Relaxed structures: Pm-3m LuPd(110) on P63/mmc Cd(10-10)

6 cells of LuPd(110) on 6 of Cd(10-10), with [1-11] along [1-210]; the film is strained by +1.4% and +0.1% in the plane and −0.6% along its normal. The learned potential PET-MAD placed the film on the substrate, for up to three pairs of terminations. DFT then relaxed up to 6 Å on each side of the interface, with the rest of the substrate held and the rest of the film rigid, and the same atoms of each slab alone.

The interface (60 Cd, 30 Lu and 30 Pd atoms), relaxed in r2SCAN+rVV10:
120
Lattice="5.9618 0 0 0 16.6458 0 0 0 36" pbc="T T F"
Cd 0.009 4.15 6.575
Cd 2.99 4.15 6.575
Cd 0.009 9.698 6.575
Cd 2.99 9.698 6.575
Cd 0.009 15.247 6.575
Cd 2.99 15.247 6.575
Cd 1.494 1.382 7.047
Cd 4.474 1.382 7.047
Cd 1.494 6.931 7.047
Cd 4.474 6.931 7.047
Cd 1.494 12.479 7.047
Cd 4.474 12.479 7.047
Cd 1.49 4.161 9.207
Cd 4.471 4.161 9.207
Cd 1.49 9.71 9.207
Cd 4.471 9.71 9.207
Cd 1.49 15.258 9.207
Cd 4.471 15.258 9.207
Cd 2.98 1.391 9.862
Cd 5.961 1.391 9.862
Cd 2.98 6.939 9.862
Cd 5.961 6.939 9.862
Cd 2.98 12.488 9.862
Cd 5.961 12.488 9.862
Cd 0 4.162 11.735
Cd 2.981 4.162 11.735
Cd 0 9.71 11.735
Cd 2.981 9.71 11.735
Cd 0 15.259 11.735
Cd 2.981 15.259 11.735
Cd 1.49 1.387 12.596
Cd 4.471 1.387 12.596
Cd 1.49 6.936 12.596
Cd 4.471 6.936 12.596
Cd 1.49 12.484 12.596
Cd 4.471 12.484 12.596
Cd 1.505 4.075 14.397
Cd 4.556 4.104 14.413
Cd 4.474 9.604 14.431
Cd 1.515 15.323 14.51
Cd 4.465 15.394 14.475
Cd 1.472 9.572 14.71
Cd 3.064 1.619 15.104
Cd 2.985 6.566 15.078
Cd 5.896 12.72 15.06
Cd 0.107 1.3 15.193
Cd 5.952 6.839 15.173
Cd 2.962 12.288 15.158
Cd 3.202 16.236 17.122
Cd 4.829 2.939 17.247
Cd 1.495 5.186 17.244
Cd 3.285 8.478 17.155
Cd 5.228 10.82 17.164
Cd 1.393 13.817 17.254
Cd 1.884 2.289 17.708
Cd 4.463 5.8 17.682
Cd 4.351 13.608 17.733
Cd 0.363 8.197 17.803
Cd 2.223 11.047 17.81
Cd 0.17 16.445 17.782
Pd 3.232 4.021 19.62
Lu 4.204 1.263 19.901
Lu 0.238 4.032 19.914
Lu 2.298 6.783 19.922
Lu 2.26 15.124 19.948
Lu 4.268 9.58 19.953
Lu 0.277 12.344 19.967
Pd 5.166 15.092 20.049
Pd 5.297 6.836 20.148
Pd 1.326 9.577 20.061
Pd 3.25 12.377 20.083
Pd 1.212 1.203 20.158
Pd 1.248 5.42 22.243
Pd 3.283 8.166 22.249
Pd 3.224 16.536 22.249
Pd 5.254 2.616 22.252
Lu 2.27 2.674 22.267
Lu 4.231 5.378 22.281
Lu 0.303 8.192 22.34
Lu 2.272 10.957 22.333
Pd 5.252 10.959 22.264
Pd 1.272 13.728 22.259
Lu 4.242 13.734 22.338
Lu 0.241 16.491 22.333
Pd 1.266 1.248 24.675
Lu 4.247 1.248 24.675
Lu 0.272 4.023 24.675
Pd 3.253 4.023 24.675
Lu 2.26 6.797 24.675
Pd 5.241 6.797 24.675
Pd 1.266 9.571 24.675
Lu 4.247 9.571 24.675
Lu 0.272 12.346 24.675
Pd 3.253 12.346 24.675
Lu 2.26 15.12 24.675
Pd 5.241 15.12 24.675
Lu 2.259 2.637 27.012
Lu 4.246 5.411 27.012
Lu 0.271 8.185 27.012
Lu 2.259 10.96 27.012
Lu 4.246 13.734 27.012
Lu 0.271 16.508 27.012
Pd 5.241 2.637 27.144
Pd 1.267 5.412 27.144
Pd 3.254 8.186 27.144
Pd 5.241 10.96 27.144
Pd 1.267 13.735 27.144
Pd 3.254 16.509 27.144
Pd 1.264 1.257 29.218
Pd 3.251 4.031 29.218
Pd 5.238 6.806 29.218
Pd 1.264 9.58 29.218
Pd 3.251 12.354 29.218
Pd 5.238 15.128 29.218
Lu 4.25 1.256 29.459
Lu 0.276 4.03 29.459
Lu 2.263 6.804 29.459
Lu 4.25 9.579 29.459
Lu 0.276 12.353 29.459
Lu 2.263 15.127 29.459

The strained slab of Pm-3m LuPd(110) alone (30 Lu and 30 Pd atoms), relaxed in r2SCAN+rVV10:
60
Lattice="5.9618 0 0 0 16.6458 0 0 0 23.04" pbc="T T F"
Lu 4.263 1.239 6.778
Lu 0.288 4.013 6.778
Lu 2.276 6.788 6.778
Lu 4.263 9.562 6.778
Lu 0.288 12.336 6.778
Lu 2.276 15.111 6.778
Pd 1.28 1.24 6.995
Pd 3.267 4.014 6.995
Pd 5.255 6.788 6.995
Pd 1.28 9.562 6.995
Pd 3.267 12.337 6.995
Pd 5.255 15.111 6.995
Pd 5.256 2.625 9.079
Pd 1.281 5.399 9.079
Pd 3.269 8.173 9.079
Pd 5.256 10.948 9.079
Pd 1.281 13.722 9.079
Pd 3.269 16.496 9.079
Lu 2.274 2.624 9.16
Lu 4.262 5.399 9.16
Lu 0.287 8.173 9.16
Lu 2.274 10.947 9.16
Lu 4.262 13.722 9.16
Lu 0.287 16.496 9.16
Pd 1.281 1.237 11.519
Lu 4.262 1.237 11.519
Lu 0.287 4.011 11.519
Pd 3.268 4.011 11.519
Lu 2.275 6.785 11.519
Pd 5.255 6.785 11.519
Pd 1.281 9.56 11.519
Lu 4.262 9.56 11.519
Lu 0.287 12.334 11.519
Pd 3.268 12.334 11.519
Lu 2.275 15.108 11.519
Pd 5.255 15.108 11.519
Lu 2.274 2.625 13.856
Lu 4.261 5.399 13.856
Lu 0.286 8.174 13.856
Lu 2.274 10.948 13.856
Lu 4.261 13.722 13.856
Lu 0.286 16.497 13.856
Pd 5.256 2.626 13.987
Pd 1.282 5.4 13.987
Pd 3.269 8.174 13.987
Pd 5.256 10.949 13.987
Pd 1.282 13.723 13.987
Pd 3.269 16.497 13.987
Pd 1.279 1.245 16.061
Pd 3.266 4.02 16.061
Pd 5.253 6.794 16.061
Pd 1.279 9.568 16.061
Pd 3.266 12.342 16.061
Pd 5.253 15.117 16.061
Lu 4.265 1.244 16.302
Lu 0.29 4.018 16.302
Lu 2.278 6.793 16.302
Lu 4.265 9.567 16.302
Lu 0.29 12.341 16.302
Lu 2.278 15.116 16.302
